Relaxed structures from a DFT study of CH3CH2C adsorbed on Al-terminated Al3Ti(110)

They can include metastable forms and reference structures, such as a clean host or a free molecule. Learned potentials proposed many of the starting structures, and made any amorphous part.

A slab (Al66C3H5Ti18), relaxed in rev-vdW-DF2 with the first 48 atoms held:
92
Lattice="10.842 0 0 -2.7105 12.9145 0 0 0 25" pbc="T T F"
Al 1.355 2.152 6
Al 4.066 2.152 6
Al 6.776 2.152 6
Al 9.487 2.152 6
Al -1.355 6.457 6
Al 1.355 6.457 6
Al 4.066 6.457 6
Al 6.776 6.457 6
Al -1.355 10.762 6
Al 1.355 10.762 6
Al 4.066 10.762 6
Al 6.776 10.762 6
Al 0 0 7.355
Ti 2.711 0 7.355
Al 5.421 0 7.355
Ti 8.132 0 7.355
Ti 0 4.305 7.355
Al 2.71 4.305 7.355
Ti 5.421 4.305 7.355
Al 8.132 4.305 7.355
Al 0 8.61 7.355
Ti 2.711 8.61 7.355
Al 5.421 8.61 7.355
Ti 8.131 8.61 7.355
Al 1.355 2.152 8.71
Al 4.066 2.152 8.71
Al 6.776 2.152 8.71
Al 9.487 2.152 8.71
Al -1.355 6.457 8.71
Al 1.355 6.457 8.71
Al 4.066 6.457 8.71
Al 6.776 6.457 8.71
Al -1.355 10.762 8.71
Al 1.355 10.762 8.71
Al 4.066 10.762 8.71
Al 6.776 10.762 8.71
Ti 0 0 10.066
Al 2.711 0 10.066
Ti 5.421 0 10.066
Al 8.132 0 10.066
Al 0 4.305 10.066
Ti 2.71 4.305 10.066
Al 5.421 4.305 10.066
Ti 8.132 4.305 10.066
Ti 0 8.61 10.066
Al 2.711 8.61 10.066
Ti 5.421 8.61 10.066
Al 8.131 8.61 10.066
Al 1.354 2.151 11.432
Al 4.069 2.154 11.4
Al 6.774 2.154 11.399
Al 9.489 2.152 11.433
Al -1.355 6.475 11.405
Al 1.355 6.474 11.405
Al 4.062 6.45 11.415
Al 6.781 6.451 11.416
Al -1.353 10.763 11.407
Al 1.357 10.762 11.406
Al 4.064 10.766 11.406
Al 6.777 10.766 11.406
Ti 2.714 0.011 12.779
Ti 8.131 0.011 12.779
Ti 5.422 4.314 12.776
Ti 2.714 8.622 12.78
Ti 8.13 8.629 12.79
Al 2.741 4.351 12.898
Al 8.103 4.352 12.901
Al 8.133 12.885 12.888
Al 5.422 0.007 12.954
Ti 0.001 4.23 12.952
Al 0.003 8.632 12.96
Al 5.421 8.64 12.973
Al 1.446 1.986 14.147
Al 9.399 1.988 14.149
Al 4.096 2.178 14.052
Al 6.748 2.178 14.052
Al -1.363 6.496 14.062
Al 1.363 6.496 14.061
Al 4.07 6.49 14.073
Al 6.776 6.489 14.075
Al -1.346 10.774 14.069
Al 1.362 10.772 14.063
Al 4.062 10.776 14.064
Al 6.769 10.779 14.068
C 0.002 3.232 14.768
C 0.009 3.705 16.218
H -0.865 4.367 16.383
H 0.894 4.353 16.378
H 0.887 1.949 17.176
H 9.951 1.962 17.181
C 0.003 2.6 17.28
H 0.009 3.021 18.297

A slab (Al66C3H5Ti18), relaxed in rev-vdW-DF2 with the first 48 atoms held:
92
Lattice="10.842 0 0 -2.7105 12.9145 0 0 0 25" pbc="T T F"
Al 1.355 2.152 6
Al 4.066 2.152 6
Al 6.776 2.152 6
Al 9.487 2.152 6
Al -1.355 6.457 6
Al 1.355 6.457 6
Al 4.066 6.457 6
Al 6.776 6.457 6
Al -1.355 10.762 6
Al 1.355 10.762 6
Al 4.066 10.762 6
Al 6.776 10.762 6
Al 0 0 7.355
Ti 2.711 0 7.355
Al 5.421 0 7.355
Ti 8.132 0 7.355
Ti 0 4.305 7.355
Al 2.71 4.305 7.355
Ti 5.421 4.305 7.355
Al 8.132 4.305 7.355
Al 0 8.61 7.355
Ti 2.711 8.61 7.355
Al 5.421 8.61 7.355
Ti 8.131 8.61 7.355
Al 1.355 2.152 8.71
Al 4.066 2.152 8.71
Al 6.776 2.152 8.71
Al 9.487 2.152 8.71
Al -1.355 6.457 8.71
Al 1.355 6.457 8.71
Al 4.066 6.457 8.71
Al 6.776 6.457 8.71
Al -1.355 10.762 8.71
Al 1.355 10.762 8.71
Al 4.066 10.762 8.71
Al 6.776 10.762 8.71
Ti 0 0 10.066
Al 2.711 0 10.066
Ti 5.421 0 10.066
Al 8.132 0 10.066
Al 0 4.305 10.066
Ti 2.71 4.305 10.066
Al 5.421 4.305 10.066
Ti 8.132 4.305 10.066
Ti 0 8.61 10.066
Al 2.711 8.61 10.066
Ti 5.421 8.61 10.066
Al 8.131 8.61 10.066
Al 1.355 2.156 11.406
Al 4.068 2.153 11.408
Al 6.777 2.152 11.406
Al 9.485 2.155 11.406
Al 1.356 6.457 11.423
Al 4.063 6.458 11.444
Al 6.779 6.457 11.396
Al 9.484 6.46 11.4
Al -1.352 10.756 11.416
Al 1.356 10.778 11.409
Al 4.066 10.777 11.403
Al 6.771 10.756 11.413
Ti 2.707 0.017 12.79
Ti 8.133 0.011 12.781
Ti -0.002 4.314 12.779
Ti 5.423 4.316 12.783
Ti 8.127 8.619 12.777
Al 2.71 4.271 12.889
Al -0.032 8.66 12.902
Al 5.448 8.653 12.888
Al -0.003 0.027 12.97
Al 5.42 0.022 12.958
Al 8.131 4.31 12.954
Ti 2.71 8.53 12.976
Al 6.802 6.482 14.046
Al 1.346 2.166 14.067
Al 4.073 2.163 14.07
Al 6.78 2.161 14.064
Al 9.48 2.164 14.064
Al 1.264 6.295 14.123
Al 9.455 6.484 14.052
Al -1.36 10.794 14.076
Al 1.343 10.804 14.067
Al 4.069 10.802 14.056
Al 6.776 10.793 14.069
Al 4.148 6.286 14.167
C 2.708 7.534 14.786
C 2.603 7.961 16.254
H 1.942 8.847 16.32
H 4.467 9.096 16.337
H 2.12 7.18 16.871
H 4.614 7.424 16.921
C 3.948 8.303 16.901
H 3.811 8.649 17.937

A slab (Al66C3H5Ti18), relaxed in rev-vdW-DF2 with the first 48 atoms held:
92
Lattice="10.842 0 0 -2.7105 12.9145 0 0 0 25" pbc="T T F"
Al 1.355 2.152 6
Al 4.066 2.152 6
Al 6.776 2.152 6
Al 9.487 2.152 6
Al -1.355 6.457 6
Al 1.355 6.457 6
Al 4.066 6.457 6
Al 6.776 6.457 6
Al -1.355 10.762 6
Al 1.355 10.762 6
Al 4.066 10.762 6
Al 6.776 10.762 6
Al 0 0 7.355
Ti 2.711 0 7.355
Al 5.421 0 7.355
Ti 8.132 0 7.355
Ti 0 4.305 7.355
Al 2.71 4.305 7.355
Ti 5.421 4.305 7.355
Al 8.132 4.305 7.355
Al 0 8.61 7.355
Ti 2.711 8.61 7.355
Al 5.421 8.61 7.355
Ti 8.131 8.61 7.355
Al 1.355 2.152 8.71
Al 4.066 2.152 8.71
Al 6.776 2.152 8.71
Al 9.487 2.152 8.71
Al -1.355 6.457 8.71
Al 1.355 6.457 8.71
Al 4.066 6.457 8.71
Al 6.776 6.457 8.71
Al -1.355 10.762 8.71
Al 1.355 10.762 8.71
Al 4.066 10.762 8.71
Al 6.776 10.762 8.71
Ti 0 0 10.066
Al 2.711 0 10.066
Ti 5.421 0 10.066
Al 8.132 0 10.066
Al 0 4.305 10.066
Ti 2.71 4.305 10.066
Al 5.421 4.305 10.066
Ti 8.132 4.305 10.066
Ti 0 8.61 10.066
Al 2.711 8.61 10.066
Ti 5.421 8.61 10.066
Al 8.131 8.61 10.066
Al 1.355 2.153 11.423
Al 4.062 2.151 11.444
Al 6.779 2.152 11.396
Al 9.483 2.15 11.401
Al -1.356 6.458 11.406
Al 1.353 6.456 11.408
Al 4.066 6.454 11.407
Al 6.778 6.454 11.406
Al -1.355 10.747 11.409
Al 1.355 10.746 11.403
Al 4.061 10.768 11.414
Al 6.779 10.768 11.415
Ti -0.003 4.295 12.78
Ti 5.422 4.295 12.782
Ti 2.71 8.593 12.791
Ti 8.127 8.598 12.781
Ti 5.417 12.905 12.776
Al 2.71 4.338 12.889
Al 2.738 12.872 12.891
Al 8.099 12.865 12.899
Ti 2.71 0.08 12.976
Al 8.13 4.3 12.954
Al -0.005 8.588 12.957
Al 5.42 8.582 12.971
Al 6.803 2.128 14.046
Al 9.456 2.125 14.053
Al 1.264 2.314 14.122
Al 1.345 6.448 14.069
Al 4.073 6.443 14.068
Al 6.779 6.445 14.065
Al 9.479 6.449 14.064
Al -1.367 10.72 14.067
Al 1.36 10.723 14.057
Al 4.064 10.732 14.07
Al 6.77 10.729 14.075
Al 4.15 2.323 14.167
C 2.709 1.076 14.786
C 2.6 0.653 16.256
H 1.725 12.387 16.34
H -0.789 12.695 16.326
C 3.94 0.285 16.898
H 4.629 1.146 16.904
H 2.134 1.445 16.873
H 1.091 12.867 17.938

A slab (Al66C3H5Ti18), relaxed in rev-vdW-DF2 with the first 48 atoms held:
92
Lattice="10.842 0 0 -2.7105 12.9145 0 0 0 25" pbc="T T F"
Al 1.355 2.152 6
Al 4.066 2.152 6
Al 6.776 2.152 6
Al 9.487 2.152 6
Al -1.355 6.457 6
Al 1.355 6.457 6
Al 4.066 6.457 6
Al 6.776 6.457 6
Al -1.355 10.762 6
Al 1.355 10.762 6
Al 4.066 10.762 6
Al 6.776 10.762 6
Al 0 0 7.355
Ti 2.711 0 7.355
Al 5.421 0 7.355
Ti 8.132 0 7.355
Ti 0 4.305 7.355
Al 2.71 4.305 7.355
Ti 5.421 4.305 7.355
Al 8.132 4.305 7.355
Al 0 8.61 7.355
Ti 2.711 8.61 7.355
Al 5.421 8.61 7.355
Ti 8.131 8.61 7.355
Al 1.355 2.152 8.71
Al 4.066 2.152 8.71
Al 6.776 2.152 8.71
Al 9.487 2.152 8.71
Al -1.355 6.457 8.71
Al 1.355 6.457 8.71
Al 4.066 6.457 8.71
Al 6.776 6.457 8.71
Al -1.355 10.762 8.71
Al 1.355 10.762 8.71
Al 4.066 10.762 8.71
Al 6.776 10.762 8.71
Ti 0 0 10.066
Al 2.711 0 10.066
Ti 5.421 0 10.066
Al 8.132 0 10.066
Al 0 4.305 10.066
Ti 2.71 4.305 10.066
Al 5.421 4.305 10.066
Ti 8.132 4.305 10.066
Ti 0 8.61 10.066
Al 2.711 8.61 10.066
Ti 5.421 8.61 10.066
Al 8.131 8.61 10.066
Al 1.352 2.154 11.444
Al 4.068 2.152 11.397
Al 6.773 2.155 11.4
Al 9.487 2.152 11.423
Al -1.355 6.473 11.409
Al 1.355 6.473 11.403
Al 4.061 6.451 11.413
Al 6.78 6.451 11.416
Al -1.354 10.763 11.408
Al 1.356 10.762 11.406
Al 4.064 10.765 11.406
Al 6.776 10.766 11.406
Ti 2.712 0.011 12.783
Ti 8.129 0.009 12.779
Ti 5.417 4.315 12.777
Ti 2.711 8.621 12.781
Ti 8.128 8.627 12.79
Al 2.737 4.348 12.888
Al 8.099 4.355 12.902
Al 8.131 12.881 12.889
Al 5.42 0.005 12.954
Ti -0.001 4.225 12.976
Al -0.001 8.632 12.958
Al 5.418 8.637 12.97
Al 4.092 2.177 14.046
Al 9.395 1.991 14.122
Al 6.744 2.179 14.052
Al 1.358 6.497 14.056
Al 4.065 6.488 14.069
Al 6.771 6.489 14.076
Al 9.474 6.499 14.067
Al -1.348 10.773 14.07
Al 1.359 10.771 14.064
Al 4.059 10.774 14.064
Al 6.767 10.775 14.067
Al 1.438 1.983 14.168
C -0.003 3.23 14.786
C -0.113 3.653 16.255
H -0.791 4.527 16.324
H 1.725 4.828 16.341
H -0.581 2.862 16.872
H 1.912 3.157 16.912
C 1.225 4.02 16.901
H 1.084 4.356 17.939
